Relaxed structures: Pnma Ru2Si(010) on Pm-3m YAg(110)

1 cell of Ru2Si(010) on 2 of YAg(110), with [100] along [1-10]; the film is strained by −2.2% and −2.9% in the plane and +2.9% along its normal. The learned potential PET-MAD placed the film on the substrate, for up to three pairs of terminations. DFT then relaxed up to 6 Å on each side of the interface, with the rest of the substrate held and the rest of the film rigid, and the same atoms of each slab alone.

The interface (10 Ag, 24 Ru, 12 Si and 10 Y atoms), relaxed in r2SCAN+rVV10:
56
Lattice="0 5.1053 0 -7.22 0 0 0 0 36" pbc="T T F"
Y -7.219 5.102 6.52
Y -3.609 5.102 6.52
Ag -5.416 2.549 6.736
Ag -1.806 2.549 6.736
Ag -5.414 5.102 8.992
Ag -1.804 5.102 8.992
Y -3.611 2.548 9.1
Y -0.001 2.548 9.1
Y -3.61 0 11.633
Y 0 0 11.633
Ag -5.415 2.553 11.633
Ag -1.805 2.553 11.633
Y -7.214 2.542 14.132
Y -3.616 2.551 14.16
Ag -5.406 5.07 14.189
Ag -1.834 5.096 14.177
Ag -1.835 2.471 16.632
Ag -5.438 2.607 16.633
Y -3.66 0.035 16.77
Y -7.216 5.104 16.803
Ru -3.561 2.839 18.87
Ru -5.808 1.279 19.034
Ru -1.504 0.474 19.105
Ru -6.172 3.83 19.142
Si -1.162 2.937 19.165
Si -3.817 0.128 19.504
Si -4.968 2.564 21.077
Si -0.258 4.831 21.112
Ru -0.139 2.12 21.168
Ru -2.406 3.94 21.186
Ru -2.865 1.458 21.321
Ru -5.114 4.984 21.417
Si -1.503 2.912 23.242
Ru -1.343 0.514 23.271
Ru -3.952 3.121 23.274
Ru -6.543 3.869 23.334
Si -3.756 0.436 23.359
Ru -6.002 1.358 23.411
Ru -2.949 1.463 25.383
Ru -0.356 2.224 25.359
Si -5.145 2.397 25.362
Ru -2.373 4.016 25.377
Ru -4.963 4.776 25.358
Si -0.177 4.953 25.356
Si -3.859 0.378 27.448
Ru -1.391 0.546 27.438
Ru -6.012 1.344 27.371
Si -1.461 2.93 27.45
Ru -3.926 3.1 27.439
Ru -6.529 3.897 27.371
Ru -2.869 1.414 29.409
Ru -2.452 3.968 29.412
Ru -0.208 2.31 29.472
Si -5.018 2.408 29.469
Ru -5.115 4.868 29.469
Si -0.301 4.953 29.469

The strained slab of Pnma Ru2Si(010) alone (24 Ru and 12 Si atoms), relaxed in r2SCAN+rVV10:
36
Lattice="0 5.1053 0 -7.22 0 0 0 0 24" pbc="T T F"
Si -3.956 0.398 6.835
Si -1.373 2.951 6.836
Ru -1.522 0.474 6.882
Ru -6.094 1.402 6.947
Ru -3.808 3.026 6.882
Ru -6.455 3.955 6.947
Ru -0.337 2.265 8.918
Si -5.082 2.422 8.905
Ru -4.992 4.819 8.919
Si -0.248 4.974 8.906
Ru -2.923 1.419 8.957
Ru -2.407 3.972 8.957
Si -3.799 0.415 10.997
Ru -1.371 0.565 10.974
Ru -6.004 1.355 10.967
Si -1.529 2.968 10.996
Ru -3.959 3.116 10.975
Ru -6.545 3.908 10.966
Ru -2.953 1.472 13.046
Ru -0.36 2.233 13.021
Si -5.149 2.407 13.025
Ru -2.377 4.026 13.04
Ru -4.967 4.785 13.021
Si -0.182 4.962 13.018
Ru -6.016 1.354 15.033
Ru -6.534 3.907 15.033
Si -3.864 0.388 15.111
Ru -1.395 0.555 15.101
Si -1.465 2.94 15.112
Ru -3.931 3.109 15.101
Ru -2.873 1.423 17.072
Ru -0.212 2.319 17.134
Si -5.023 2.417 17.132
Ru -2.456 3.978 17.075
Ru -5.119 4.878 17.132
Si -0.305 4.963 17.132
